Relaxed structures from a DFT study of F on Se's site in free-standing monolayer WSSe (Janus 2H)

They can include metastable forms and reference structures, such as a clean host or a free molecule. Learned potentials proposed many of the starting structures, and made any amorphous part.

A slab (FS36Se35W36, charge +2, net moment 1 μB), relaxed in r2SCAN+rVV10:
108
Lattice="19.4011 0 0 -9.7005 16.8018 0 0 0 19" pbc="T T F"
Se 6.448 1.865 7.838
Se 9.7 1.865 7.831
Se 12.954 1.866 7.836
Se 4.836 4.658 7.836
Se 8.08 4.665 7.824
Se 11.322 4.664 7.823
Se 14.565 4.659 7.834
Se -3.221 7.451 7.837
Se 3.223 7.451 7.839
Se 6.463 7.465 7.825
Se 9.7 7.468 7.821
Se 12.939 7.466 7.823
Se -4.85 10.268 7.832
Se -1.615 10.258 7.841
Se 1.616 10.257 7.841
Se 4.849 10.268 7.833
Se 8.084 10.274 7.825
Se 11.319 10.273 7.825
Se -6.475 13.087 7.839
Se -3.241 13.074 7.842
Se -0.001 13.068 7.842
Se 3.242 13.075 7.841
Se 6.477 13.085 7.839
Se 9.701 13.084 7.838
Se -1.627 15.873 7.841
Se 1.628 15.871 7.84
Se 3.162 1.871 7.879
Se 16.241 1.871 7.877
Se -1.584 4.602 7.877
Se 1.586 4.602 7.879
Se 0 7.427 7.86
Se -8.123 15.927 7.881
Se -4.885 15.888 7.862
Se 4.886 15.888 7.86
Se 8.125 15.928 7.879
F 0 1.866 8.405
W 6.455 0.006 9.544
W 9.704 0.002 9.534
W 12.946 0.009 9.542
W 4.835 2.799 9.543
W 8.078 2.805 9.528
W 11.322 2.801 9.526
W 14.57 2.799 9.54
W -3.226 5.586 9.54
W 3.225 5.588 9.542
W 6.464 5.598 9.525
W 9.703 5.599 9.52
W 12.936 5.601 9.524
W -4.847 8.393 9.528
W -1.617 8.389 9.543
W 1.616 8.386 9.544
W 4.852 8.394 9.529
W 8.084 8.403 9.521
W 11.316 8.4 9.521
W -6.472 11.207 9.529
W -3.238 11.198 9.535
W 0.003 11.195 9.539
W 3.237 11.202 9.535
W 6.471 11.204 9.529
W 9.703 11.203 9.527
W -8.092 14.015 9.544
W -4.86 14.007 9.545
W -1.621 14.007 9.539
W 1.62 14.002 9.539
W 4.865 14.007 9.544
W 8.092 14.018 9.543
W 0.001 0.028 9.629
W 3.201 0.02 9.582
W 16.2 0.018 9.579
W -1.592 2.787 9.627
W 1.592 2.786 9.629
W 0.001 5.562 9.58
S 8.085 4.671 11.05
S 11.318 4.67 11.049
S 9.701 7.467 11.045
S 12.932 7.466 11.049
S 3.237 1.894 11.115
S 6.465 1.876 11.064
S 9.701 1.874 11.052
S 12.938 1.877 11.061
S 16.165 1.893 11.113
S -1.641 4.656 11.113
S 1.641 4.656 11.114
S 4.856 4.67 11.064
S 14.546 4.67 11.061
S -3.239 7.459 11.063
S 0 7.458 11.078
S 3.24 7.46 11.063
S 6.471 7.466 11.05
S -4.856 10.263 11.053
S -1.619 10.263 11.062
S 1.621 10.262 11.062
S 4.856 10.264 11.054
S 8.087 10.266 11.051
S 11.316 10.264 11.051
S -6.476 13.066 11.065
S -3.238 13.067 11.062
S 0 13.068 11.06
S 3.24 13.069 11.062
S 6.478 13.066 11.064
S 9.7 13.062 11.065
S -8.104 15.853 11.116
S -4.857 15.872 11.079
S -1.618 15.875 11.062
S 1.621 15.874 11.061
S 4.858 15.873 11.077
S 8.105 15.854 11.115
S 0 1.867 11.179

A slab (FS36Se35W36, charge +1), relaxed in r2SCAN+rVV10:
108
Lattice="19.4011 0 0 -9.7005 16.8018 0 0 0 19" pbc="T T F"
Se 6.448 1.865 7.839
Se 9.701 1.865 7.831
Se 12.954 1.865 7.837
Se 4.837 4.659 7.838
Se 8.08 4.663 7.823
Se 11.322 4.663 7.822
Se 14.565 4.659 7.837
Se -3.222 7.451 7.838
Se 3.223 7.451 7.839
Se 6.462 7.465 7.823
Se 9.701 7.467 7.819
Se 12.94 7.465 7.822
Se -4.848 10.268 7.831
Se -1.614 10.258 7.839
Se 1.615 10.257 7.839
Se 4.849 10.268 7.83
Se 8.083 10.273 7.823
Se 11.319 10.273 7.823
Se -6.475 13.085 7.839
Se -3.241 13.074 7.84
Se 0 13.068 7.839
Se 3.241 13.074 7.839
Se 6.476 13.085 7.838
Se 9.701 13.083 7.837
Se -1.626 15.871 7.84
Se 1.627 15.871 7.839
Se 3.163 1.871 7.882
Se 16.239 1.871 7.88
Se -1.584 4.603 7.881
Se 1.586 4.603 7.882
Se 0.001 7.428 7.862
Se -8.122 15.927 7.882
Se -4.883 15.887 7.863
Se 4.885 15.887 7.861
Se 8.124 15.927 7.881
F 0 1.867 8.406
W 6.458 0.006 9.544
W 9.701 0.002 9.532
W 12.944 0.006 9.542
W 4.836 2.8 9.544
W 8.079 2.802 9.527
W 11.323 2.802 9.526
W 14.567 2.799 9.542
W -3.225 5.587 9.542
W 3.226 5.587 9.544
W 6.466 5.599 9.525
W 9.701 5.6 9.518
W 12.936 5.599 9.524
W -1.617 8.389 9.543
W 1.618 8.389 9.543
W 4.85 8.395 9.527
W 8.084 8.401 9.519
W 11.318 8.401 9.518
W 14.552 8.395 9.526
W -3.235 11.2 9.533
W 0.001 11.196 9.536
W 3.236 11.2 9.532
W 6.472 11.204 9.526
W 9.701 11.202 9.524
W 12.93 11.204 9.527
W -8.09 14.014 9.544
W -4.86 14.006 9.544
W -1.62 14.003 9.537
W 1.621 14.003 9.536
W 4.861 14.006 9.542
W 8.092 14.014 9.543
W 0.001 0.027 9.631
W 3.203 0.018 9.583
W 16.2 0.018 9.581
W -1.592 2.786 9.63
W 1.594 2.786 9.631
W 0.001 5.563 9.582
S 9.701 7.467 11.048
S 3.239 1.893 11.118
S 6.467 1.875 11.067
S 9.702 1.873 11.056
S 12.936 1.875 11.066
S 16.163 1.892 11.117
S -1.641 4.657 11.117
S 1.642 4.658 11.118
S 4.858 4.671 11.067
S 8.086 4.67 11.053
S 11.316 4.67 11.052
S 14.544 4.671 11.065
S -3.24 7.462 11.066
S 0 7.461 11.081
S 3.241 7.462 11.067
S 6.471 7.467 11.053
S 12.931 7.467 11.052
S -4.855 10.264 11.056
S -1.619 10.264 11.065
S 1.62 10.265 11.065
S 4.856 10.265 11.056
S 8.086 10.264 11.053
S 11.316 10.264 11.053
S -6.475 13.064 11.067
S -3.237 13.066 11.065
S 0.001 13.068 11.063
S 3.238 13.067 11.065
S 6.475 13.064 11.066
S 9.701 13.059 11.066
S -8.104 15.851 11.118
S -4.854 15.87 11.082
S -1.617 15.872 11.065
S 1.619 15.872 11.065
S 4.856 15.871 11.08
S 8.104 15.851 11.117
S 0 1.866 11.181

A slab (FS36Se35W36, net moment 1 μB), relaxed in r2SCAN+rVV10:
108
Lattice="19.4011 0 0 -9.7005 16.8018 0 0 0 19" pbc="T T F"
Se 6.441 1.863 7.828
Se 9.701 1.864 7.819
Se 12.961 1.862 7.828
Se 4.832 4.662 7.826
Se 8.078 4.665 7.814
Se 11.324 4.665 7.814
Se 14.57 4.662 7.826
Se -3.223 7.463 7.835
Se 3.224 7.463 7.835
Se 6.462 7.47 7.823
Se 9.701 7.471 7.821
Se 12.94 7.47 7.823
Se -4.851 10.273 7.837
Se -1.616 10.265 7.84
Se 1.617 10.265 7.84
Se 4.852 10.273 7.838
Se 8.087 10.278 7.839
Se 11.316 10.278 7.839
Se -3.245 13.075 7.844
Se 0.001 13.069 7.838
Se 3.246 13.075 7.844
Se -1.627 15.869 7.832
Se 1.628 15.869 7.832
Se 3.152 1.856 7.866
Se 16.251 1.856 7.866
Se -1.593 4.637 7.862
Se 1.595 4.638 7.862
Se 0.001 7.447 7.853
Se -6.484 13.087 7.86
Se 6.485 13.087 7.86
Se 9.701 13.088 7.882
Se -8.147 15.928 7.933
Se -4.89 15.879 7.868
Se 4.89 15.879 7.868
Se 8.147 15.928 7.933
F 0.002 2.178 8.262
W 6.46 0.004 9.535
W 9.701 0.002 9.521
W 12.942 0.004 9.535
W 4.824 2.802 9.526
W 8.077 2.801 9.513
W 11.326 2.801 9.513
W 14.578 2.801 9.526
W -3.225 5.597 9.535
W 3.226 5.598 9.535
W 6.463 5.598 9.516
W 9.701 5.597 9.511
W 12.94 5.598 9.516
W -4.846 8.397 9.528
W -1.615 8.397 9.54
W 1.617 8.397 9.54
W 4.848 8.397 9.528
W 8.083 8.397 9.523
W 11.32 8.397 9.523
W -6.466 11.2 9.542
W -3.233 11.202 9.537
W 0 11.201 9.536
W 3.234 11.202 9.537
W 6.467 11.2 9.542
W 9.701 11.196 9.55
W -1.618 14.005 9.534
W 1.619 14.005 9.534
W 3.211 0.014 9.591
W 16.191 0.013 9.591
W -1.567 2.799 9.584
W 1.57 2.8 9.584
W 0.001 5.585 9.566
W -8.076 14.001 9.589
W -4.856 14.002 9.555
W 4.857 14.002 9.555
W 8.077 14.001 9.589
W 9.7 16.722 9.752
S 9.701 1.874 11.042
S 8.084 4.666 11.041
S 11.319 4.666 11.041
S 9.701 7.458 11.047
S 0.001 1.854 11.142
S 3.218 1.907 11.092
S 6.459 1.879 11.051
S 12.943 1.879 11.051
S 16.185 1.907 11.091
S -1.631 4.658 11.095
S 1.633 4.659 11.095
S 4.853 4.668 11.054
S 14.549 4.668 11.054
S -3.236 7.464 11.064
S 0.001 7.47 11.078
S 3.237 7.464 11.065
S 6.468 7.46 11.051
S 12.935 7.459 11.051
S -4.846 10.259 11.064
S -1.616 10.268 11.067
S 1.617 10.268 11.067
S 4.848 10.259 11.064
S 8.081 10.252 11.067
S 11.321 10.252 11.067
S -6.452 13.047 11.093
S 6.453 13.047 11.093
S 9.701 13.045 11.1
S -3.227 13.067 11.07
S 0 13.072 11.062
S 3.228 13.067 11.071
S -4.84 15.875 11.084
S -1.614 15.877 11.058
S 1.615 15.877 11.058
S 4.84 15.874 11.084
S -8.034 15.821 11.186
S 8.035 15.821 11.186

A slab (FS36Se35W36, net moment 1 μB), relaxed in r2SCAN+rVV10:
108
Lattice="19.4011 0 0 -9.7005 16.8018 0 0 0 19" pbc="T T F"
Se 6.458 1.861 7.837
Se 9.704 1.866 7.841
Se 4.837 4.654 7.827
Se 8.083 4.662 7.826
Se 11.326 4.665 7.842
Se 3.216 7.448 7.828
Se 6.461 7.464 7.815
Se 9.703 7.466 7.824
Se 12.941 7.461 7.842
Se -4.847 10.265 7.841
Se -1.618 10.255 7.846
Se 1.61 10.259 7.833
Se 4.847 10.27 7.82
Se 8.084 10.274 7.816
Se 11.321 10.271 7.826
Se -6.466 13.079 7.838
Se -3.236 13.07 7.843
Se 0 13.068 7.84
Se 3.238 13.078 7.833
Se 6.475 13.093 7.828
Se 9.705 13.086 7.827
Se -1.62 15.87 7.843
Se 1.627 15.876 7.847
Se 3.196 1.862 7.862
Se 12.957 1.873 7.862
Se 16.248 1.892 7.931
Se -1.599 4.585 7.931
Se 1.566 4.602 7.864
Se 14.567 4.658 7.884
Se -3.228 7.445 7.862
Se -0.012 7.429 7.868
Se -8.098 15.902 7.862
Se -4.868 15.878 7.856
Se 4.878 15.898 7.868
Se 8.114 15.945 7.865
F 0.27 1.71 8.259
W 6.462 0.002 9.543
W 9.7 0 9.54
W 4.842 2.796 9.536
W 8.078 2.8 9.531
W 11.315 2.801 9.545
W 3.22 5.578 9.526
W 6.461 5.598 9.517
W 9.696 5.601 9.526
W -4.852 8.402 9.545
W 1.615 8.393 9.535
W 4.846 8.394 9.514
W 8.08 8.403 9.513
W 11.314 8.404 9.526
W -6.47 11.206 9.531
W -3.234 11.202 9.54
W 0.001 11.198 9.536
W 3.234 11.201 9.522
W 6.47 11.208 9.514
W 9.699 11.207 9.518
W -8.084 14.01 9.536
W -4.854 14.004 9.543
W -1.618 14.002 9.54
W 1.62 14.002 9.536
W 4.856 14.007 9.536
W 8.097 14.024 9.526
W 0.021 0.041 9.582
W 3.219 0.008 9.567
W 12.936 0.006 9.556
W 16.19 0.014 9.59
W 1.591 2.76 9.582
W 14.546 2.794 9.59
W -3.231 5.608 9.59
W -0.001 5.574 9.59
W 12.928 5.604 9.552
W -1.621 8.396 9.556
W 17.714 2.841 9.749
S 6.464 7.468 11.043
S 9.691 7.473 11.05
S 4.855 10.265 11.043
S 8.081 10.27 11.043
S -0.012 1.874 11.139
S 3.232 1.886 11.095
S 6.463 1.872 11.067
S 9.69 1.869 11.067
S 12.908 1.865 11.095
S 1.642 4.633 11.09
S 4.85 4.669 11.054
S 8.075 4.672 11.053
S 11.301 4.672 11.07
S 14.531 4.679 11.102
S -3.245 7.49 11.095
S 0.01 7.473 11.084
S 3.238 7.454 11.051
S 12.922 7.479 11.07
S -4.857 10.275 11.067
S -1.615 10.273 11.073
S 1.624 10.266 11.059
S 11.309 10.272 11.054
S -6.473 13.068 11.067
S -3.234 13.069 11.07
S 0.003 13.066 11.065
S 3.239 13.062 11.059
S 6.48 13.07 11.051
S 9.698 13.067 11.055
S -8.101 15.86 11.095
S -4.851 15.868 11.08
S -1.618 15.869 11.07
S 1.613 15.864 11.073
S 4.85 15.857 11.084
S 8.126 15.863 11.091
S 16.102 1.848 11.185
S -1.633 4.734 11.185

A slab (FS36Se35W36, charge +1), relaxed in HSE06:
108
Lattice="19.3317 0 0 -9.6658 16.7417 0 0 0 19" pbc="T T F"
Se 6.426 1.858 7.846
Se 9.666 1.858 7.839
Se 12.906 1.858 7.846
Se 4.82 4.643 7.845
Se 8.051 4.647 7.83
Se 11.281 4.647 7.83
Se 14.512 4.643 7.845
Se -3.211 7.426 7.846
Se 3.211 7.426 7.846
Se 6.439 7.438 7.83
Se 9.666 7.44 7.826
Se 12.893 7.439 7.83
Se -4.831 10.232 7.839
Se -1.609 10.222 7.848
Se 1.609 10.222 7.848
Se 4.831 10.232 7.838
Se 8.054 10.236 7.83
Se 11.278 10.236 7.83
Se -6.451 13.038 7.846
Se -3.229 13.028 7.848
Se 0 13.021 7.849
Se 3.229 13.028 7.848
Se 6.451 13.038 7.846
Se 9.666 13.036 7.845
Se -1.62 15.814 7.848
Se 1.62 15.814 7.848
Se 3.158 1.864 7.887
Se 16.174 1.864 7.887
Se -1.582 4.593 7.887
Se 1.583 4.592 7.886
Se 0 7.404 7.869
Se -4.864 15.83 7.87
Se 4.865 15.83 7.87
Se -8.091 15.866 7.887
Se 8.092 15.865 7.887
F -0.001 1.86 8.411
W 6.435 0.006 9.546
W 9.666 0.002 9.536
W 12.897 0.006 9.546
W 4.819 2.79 9.546
W 8.05 2.792 9.53
W 11.282 2.792 9.53
W 14.513 2.79 9.546
W -3.215 5.569 9.546
W 3.215 5.568 9.546
W 6.443 5.58 9.527
W 9.666 5.58 9.52
W 12.889 5.58 9.527
W -1.612 8.36 9.546
W 1.612 8.36 9.546
W 4.832 8.365 9.529
W 8.055 8.371 9.52
W 11.277 8.371 9.52
W 14.5 8.365 9.529
W -3.223 11.16 9.536
W 0 11.157 9.54
W 3.224 11.16 9.536
W 6.448 11.164 9.529
W 9.666 11.162 9.527
W 12.884 11.164 9.529
W -8.061 13.963 9.546
W -4.842 13.956 9.546
W -1.614 13.953 9.54
W 1.615 13.953 9.54
W 4.843 13.956 9.546
W 8.062 13.963 9.546
W 0 0.025 9.629
W 3.192 0.017 9.583
W 16.141 0.018 9.582
W -1.589 2.778 9.628
W 1.589 2.778 9.628
W 0 5.545 9.582
S 9.666 7.441 11.045
S 3.227 1.887 11.114
S 6.444 1.869 11.066
S 9.666 1.866 11.056
S 12.888 1.869 11.066
S 16.106 1.887 11.114
S -1.637 4.641 11.114
S 1.636 4.641 11.114
S 4.841 4.655 11.065
S 8.057 4.654 11.051
S 11.275 4.654 11.051
S 14.491 4.655 11.065
S -3.229 7.436 11.066
S 0 7.435 11.079
S 3.23 7.436 11.066
S 6.449 7.441 11.051
S 12.883 7.441 11.051
S -4.838 10.228 11.055
S -1.614 10.228 11.065
S 1.614 10.228 11.065
S 4.839 10.228 11.055
S 8.057 10.227 11.051
S 11.275 10.227 11.051
S -6.451 13.017 11.066
S -3.225 13.02 11.065
S 0 13.021 11.064
S 3.226 13.02 11.065
S 6.452 13.017 11.066
S 9.666 13.012 11.065
S -8.076 15.794 11.114
S -4.837 15.814 11.08
S -1.612 15.815 11.065
S 1.612 15.815 11.065
S 4.838 15.814 11.08
S 8.076 15.794 11.114
S 0 1.86 11.174

A slab (FS36Se35W36, charge -1), relaxed in r2SCAN+rVV10:
108
Lattice="19.4011 0 0 -9.7005 16.8018 0 0 0 19" pbc="T T F"
Se 3.129 1.84 7.828
Se 16.275 1.837 7.829
Se 6.431 1.86 7.798
Se 9.702 1.863 7.789
Se 12.972 1.859 7.8
Se -1.593 4.619 7.841
Se 1.595 4.624 7.84
Se 4.826 4.662 7.789
Se 8.076 4.663 7.782
Se 11.327 4.663 7.783
Se 14.577 4.661 7.789
Se 0.001 7.447 7.818
Se -3.219 7.462 7.804
Se 3.221 7.463 7.805
Se 6.46 7.471 7.795
Se 9.701 7.472 7.79
Se 12.942 7.47 7.794
Se -4.852 10.277 7.811
Se -1.616 10.266 7.815
Se 1.617 10.267 7.816
Se 4.853 10.277 7.812
Se 8.086 10.283 7.813
Se 11.316 10.283 7.813
Se -6.491 13.099 7.837
Se -3.248 13.077 7.821
Se 0.001 13.071 7.813
Se 3.249 13.077 7.822
Se 6.491 13.098 7.839
Se -4.899 15.879 7.842
Se -1.63 15.869 7.806
Se 1.631 15.868 7.807
Se 4.899 15.878 7.845
F 0.007 2.329 7.94
Se 9.701 13.098 7.858
Se -8.171 15.957 7.919
Se 8.168 15.956 7.919
W 6.453 0.002 9.506
W 9.701 0.002 9.493
W 12.949 0.002 9.509
W -1.475 2.716 9.526
W 1.48 2.722 9.524
W 4.815 2.81 9.49
W 8.074 2.798 9.48
W 11.329 2.797 9.481
W 14.588 2.81 9.491
W 0.001 5.588 9.525
W 3.236 5.598 9.505
W 6.458 5.594 9.483
W 9.701 5.596 9.478
W 12.945 5.594 9.483
W 16.167 5.598 9.506
W -4.842 8.398 9.498
W -1.612 8.395 9.511
W 1.613 8.395 9.511
W 4.844 8.398 9.499
W 8.083 8.398 9.493
W 11.32 8.398 9.492
W -6.467 11.205 9.515
W -3.233 11.203 9.511
W 0 11.203 9.511
W 3.234 11.202 9.512
W 6.468 11.205 9.516
W 9.701 11.2 9.523
W -4.858 14.006 9.531
W -1.619 14.005 9.508
W 1.619 14.005 9.509
W 4.858 14.005 9.533
W 3.205 0.003 9.57
W 16.196 0.001 9.574
W -8.086 14.009 9.568
W 8.087 14.009 9.569
W -0.003 0.028 9.74
S 3.187 1.911 11.039
S 6.448 1.881 11.015
S 9.701 1.875 11.01
S 12.955 1.881 11.016
S 16.217 1.911 11.041
S -1.619 4.617 11.027
S 1.62 4.619 11.028
S 4.85 4.663 11.023
S 8.082 4.664 11.006
S 11.321 4.664 11.006
S 14.553 4.663 11.023
S -3.232 7.462 11.036
S 0 7.461 11.049
S 3.233 7.462 11.037
S 6.466 7.457 11.018
S 9.702 7.456 11.015
S 12.937 7.457 11.017
S -4.848 10.26 11.035
S -1.616 10.266 11.039
S 1.616 10.266 11.039
S 4.849 10.259 11.037
S 8.081 10.253 11.038
S 11.322 10.253 11.037
S -3.228 13.068 11.044
S 0 13.073 11.038
S 3.228 13.068 11.046
S -1.616 15.879 11.029
S 1.615 15.879 11.03
S 9.702 13.047 11.077
S -6.457 13.053 11.067
S 6.458 13.053 11.069
S -4.841 15.876 11.063
S 4.841 15.875 11.066
S 0.003 1.872 11.218
S -8.056 15.839 11.154
S 8.056 15.838 11.156

A slab (FS36Se35W36, charge -1, net moment 2 μB), relaxed in r2SCAN+rVV10:
108
Lattice="19.4011 0 0 -9.7005 16.8018 0 0 0 19" pbc="T T F"
Se 6.441 1.858 7.816
Se 9.701 1.863 7.812
Se 12.961 1.858 7.815
Se -1.581 4.643 7.84
Se 1.582 4.643 7.84
Se 4.833 4.655 7.821
Se 8.078 4.663 7.808
Se 11.324 4.663 7.808
Se 14.569 4.656 7.822
Se 0.001 7.447 7.845
Se -3.218 7.455 7.829
Se 3.219 7.455 7.829
Se 6.462 7.468 7.816
Se 9.701 7.471 7.813
Se 12.94 7.468 7.816
Se -4.85 10.272 7.832
Se -1.616 10.267 7.834
Se 1.617 10.267 7.833
Se 4.851 10.272 7.831
Se 8.086 10.28 7.831
Se 11.316 10.28 7.831
Se -3.246 13.079 7.839
Se 0.001 13.071 7.831
Se 3.247 13.079 7.838
Se -1.629 15.87 7.827
Se 1.631 15.871 7.827
Se 3.125 1.876 7.881
Se 16.278 1.878 7.881
Se -6.484 13.091 7.854
Se 6.486 13.091 7.854
Se 9.701 13.092 7.872
Se -8.145 15.934 7.923
Se -4.896 15.888 7.865
Se 4.898 15.888 7.864
Se 8.147 15.934 7.924
F 0.004 2.124 8.122
W 6.458 0.007 9.53
W 9.701 0.002 9.515
W 12.944 0.007 9.53
W 4.844 2.802 9.526
W 8.075 2.795 9.505
W 11.328 2.795 9.505
W 14.558 2.803 9.527
W -3.229 5.591 9.529
W 3.23 5.59 9.528
W 6.462 5.597 9.509
W 9.701 5.596 9.503
W 12.94 5.597 9.509
W -4.843 8.394 9.521
W -1.614 8.399 9.534
W 1.615 8.399 9.533
W 4.844 8.394 9.52
W 8.083 8.399 9.514
W 11.319 8.399 9.514
W -6.466 11.202 9.534
W -3.233 11.204 9.53
W 0.001 11.204 9.529
W 3.235 11.204 9.529
W 6.467 11.202 9.533
W 9.701 11.198 9.54
W -4.857 14.007 9.548
W -1.617 14.006 9.528
W 1.619 14.006 9.528
W 4.858 14.007 9.547
W 3.203 0.013 9.589
W 16.2 0.014 9.589
W -1.487 2.795 9.587
W 1.489 2.794 9.585
W 0 5.593 9.56
W -8.08 14.005 9.581
W 8.081 14.005 9.58
W 9.702 16.743 9.74
S 9.701 1.873 11.035
S 4.854 4.667 11.047
S 8.084 4.664 11.032
S 11.317 4.664 11.032
S 14.548 4.668 11.047
S 6.467 7.46 11.042
S 9.701 7.458 11.037
S 12.935 7.46 11.042
S 3.197 1.925 11.069
S 6.465 1.876 11.053
S 12.937 1.875 11.053
S 16.205 1.926 11.069
S -1.627 4.656 11.085
S 1.628 4.656 11.084
S -3.233 7.46 11.057
S 0.001 7.474 11.074
S 3.234 7.459 11.056
S -4.847 10.259 11.055
S -1.616 10.271 11.06
S 1.618 10.271 11.059
S 4.848 10.259 11.054
S 8.081 10.254 11.057
S 11.321 10.254 11.058
S 9.701 13.046 11.093
S -6.454 13.05 11.084
S -3.228 13.07 11.064
S 0.001 13.073 11.057
S 3.23 13.07 11.063
S 6.455 13.05 11.083
S -4.844 15.879 11.08
S -1.614 15.877 11.051
S 1.616 15.877 11.051
S 4.845 15.879 11.079
S 0.001 1.831 11.192
S -8.041 15.824 11.178
S 8.043 15.824 11.177

A slab (FS36Se35W36, charge -1, net moment 2 μB), relaxed in HSE06:
108
Lattice="19.3317 0 0 -9.6658 16.7417 0 0 0 19" pbc="T T F"
Se 3.199 1.854 7.846
Se 6.435 1.857 7.837
Se 9.67 1.859 7.842
Se 1.594 4.638 7.846
Se 4.826 4.649 7.83
Se 8.055 4.65 7.832
Se 11.287 4.648 7.844
Se 3.213 7.439 7.837
Se 6.442 7.445 7.833
Se 9.668 7.444 7.837
Se 12.893 7.437 7.845
Se -4.835 10.232 7.845
Se -1.613 10.224 7.847
Se 1.607 10.229 7.842
Se 4.833 10.239 7.843
Se 8.056 10.245 7.846
Se 11.274 10.241 7.846
Se -3.231 13.026 7.847
Se -0.001 13.023 7.845
Se -1.617 15.813 7.842
Se 12.911 1.859 7.865
Se 16.183 1.862 7.93
Se -1.588 4.57 7.913
Se 14.519 4.636 7.878
Se -3.214 7.42 7.856
Se -0.008 7.418 7.86
Se -6.46 13.041 7.857
Se 3.228 13.03 7.853
Se 6.453 13.045 7.867
Se 9.662 13.049 7.88
Se -4.86 15.82 7.861
Se 1.62 15.815 7.852
Se 4.859 15.829 7.893
Se -8.115 15.874 7.913
Se 8.092 15.877 7.931
F 0.308 2.045 8.091
W 6.439 0.001 9.535
W 9.661 -0.001 9.535
W 1.58 2.776 9.523
W 4.824 2.794 9.526
W 8.049 2.791 9.527
W 11.276 2.79 9.54
W 3.219 5.575 9.526
W 6.442 5.581 9.522
W 9.665 5.581 9.527
W 12.888 5.582 9.545
W -4.831 8.371 9.539
W -1.613 8.37 9.547
W 1.608 8.37 9.536
W 4.829 8.369 9.528
W 8.053 8.373 9.528
W 11.278 8.373 9.532
W -6.444 11.166 9.539
W -3.222 11.163 9.537
W -0.003 11.16 9.536
W 3.217 11.161 9.537
W 6.441 11.164 9.542
W 9.666 11.163 9.547
W -4.837 13.953 9.547
W -1.615 13.953 9.536
W 1.607 13.952 9.542
W 3.21 0.016 9.566
W 12.881 0.001 9.561
W 16.113 0.004 9.618
W 14.498 2.782 9.581
W -3.21 5.586 9.573
W 0.007 5.566 9.565
W 4.828 13.949 9.562
W -8.046 13.961 9.574
W 8.046 13.958 9.583
W 17.669 2.816 9.715
W 9.662 16.688 9.716
S 8.05 4.652 11.05
S 0.003 1.864 11.115
S 3.204 1.898 11.065
S 6.436 1.866 11.054
S 9.655 1.863 11.057
S 12.865 1.861 11.086
S 1.633 4.62 11.065
S 4.834 4.653 11.05
S 11.269 4.654 11.062
S 14.49 4.661 11.084
S 0.006 7.445 11.072
S 3.221 7.435 11.055
S 6.441 7.439 11.05
S 9.663 7.441 11.053
S 12.885 7.446 11.063
S -3.227 7.457 11.079
S -4.833 10.233 11.062
S -1.612 10.235 11.065
S 1.608 10.229 11.062
S 4.828 10.224 11.059
S 8.052 10.225 11.063
S 11.279 10.228 11.064
S -6.433 13.012 11.08
S -3.221 13.022 11.065
S -0.006 13.02 11.062
S 3.209 13.013 11.072
S 6.431 13.005 11.088
S 9.669 13.011 11.086
S -4.828 15.819 11.072
S -1.616 15.814 11.061
S 1.595 15.809 11.071
S 4.808 15.8 11.101
S 16.052 1.854 11.169
S -1.613 4.708 11.151
S -8.008 15.784 11.153
S 8.019 15.769 11.17

A slab (FS36Se35W36, charge -1), relaxed in HSE06:
108
Lattice="19.3317 0 0 -9.6658 16.7417 0 0 0 19" pbc="T T F"
Se 3.208 1.864 7.831
Se 6.439 1.858 7.825
Se 9.674 1.855 7.831
F 0.456 2.11 7.803
Se 1.606 4.634 7.831
Se 4.833 4.65 7.812
Se 8.058 4.647 7.818
Se 11.288 4.64 7.823
Se 14.524 4.627 7.841
Se -3.205 7.404 7.824
Se -0.005 7.405 7.832
Se 3.218 7.436 7.824
Se 6.443 7.444 7.818
Se 9.668 7.442 7.813
Se 12.896 7.432 7.815
Se -4.833 10.23 7.816
Se -1.611 10.219 7.826
Se 1.609 10.225 7.83
Se 4.833 10.24 7.83
Se 8.052 10.246 7.822
Se 11.274 10.242 7.814
Se -3.231 13.027 7.826
Se 0.001 13.022 7.834
Se 3.229 13.03 7.849
Se -6.466 13.054 7.823
Se 9.659 13.055 7.839
Se -4.865 15.825 7.831
Se -1.617 15.813 7.831
Se 1.622 15.813 7.85
Se 12.92 1.849 7.853
Se 16.201 1.818 7.894
Se -1.574 4.506 7.898
Se 6.45 13.055 7.851
Se 4.858 15.826 7.89
Se -8.16 15.915 7.896
Se 8.063 15.913 7.892
W 3.198 0.021 9.532
W 6.43 0 9.518
W 9.661 -0.001 9.528
W 1.522 2.738 9.478
W 4.831 2.804 9.513
W 8.054 2.789 9.515
W 11.284 2.787 9.525
W 0.006 5.548 9.533
W -3.211 5.56 9.538
W 3.232 5.571 9.512
W 6.444 5.581 9.509
W 9.671 5.581 9.508
W 12.896 5.576 9.515
W -4.824 8.363 9.506
W -1.61 8.355 9.519
W 1.604 8.358 9.518
W 4.832 8.371 9.514
W 8.057 8.375 9.507
W 11.281 8.373 9.502
W -6.446 11.172 9.505
W -3.226 11.159 9.511
W -0.004 11.155 9.52
W 3.218 11.157 9.527
W 6.445 11.169 9.524
W 9.665 11.171 9.514
W 1.606 13.948 9.536
W -8.067 13.971 9.537
W -4.846 13.96 9.518
W -1.618 13.95 9.521
W 8.061 13.97 9.55
W 12.887 -0.001 9.558
W 16.11 0 9.619
W 14.517 2.786 9.552
W 4.832 13.952 9.557
W 19.249 0.111 9.652
W 17.771 2.665 9.658
S 3.181 1.896 11.024
S 6.436 1.863 11.039
S 9.662 1.864 11.047
S 1.622 4.596 11.024
S 4.838 4.654 11.043
S 8.058 4.654 11.034
S 11.279 4.655 11.04
S -3.222 7.435 11.045
S 0 7.422 11.047
S 3.221 7.431 11.038
S 6.448 7.442 11.034
S 9.671 7.444 11.03
S 12.891 7.443 11.03
S -4.838 10.228 11.03
S -1.618 10.222 11.04
S 1.604 10.219 11.045
S 4.835 10.226 11.046
S 8.06 10.231 11.039
S 11.28 10.233 11.03
S -6.449 13.025 11.045
S -3.233 13.019 11.04
S -4.849 15.82 11.047
S -1.625 15.811 11.046
S 12.885 1.87 11.069
S 16.1 1.881 11.137
S -1.605 4.623 11.079
S 14.499 4.658 11.055
S -0.013 13.014 11.05
S 3.211 13.008 11.065
S 6.452 13.015 11.068
S 9.672 13.019 11.053
S -8.078 15.832 11.076
S 1.594 15.808 11.065
S 4.807 15.796 11.107
S 8.072 15.794 11.133
S 0.038 1.883 11.197
